Relaxed crystal structures

La3SbTe2 (Immm), relaxed in r2SCAN+rVV10:
{"group": "Immm", "cell": {"a": 4.596, "b": 6.49, "c": 13.749}, "sites": [["La", "2a", 0, 0, 0], ["La", "4i", 0, 0, 0.3381], ["Sb", "2d", 0.5, 0, 0.5], ["Te", "4j", 0.5, 0, 0.1679]]}
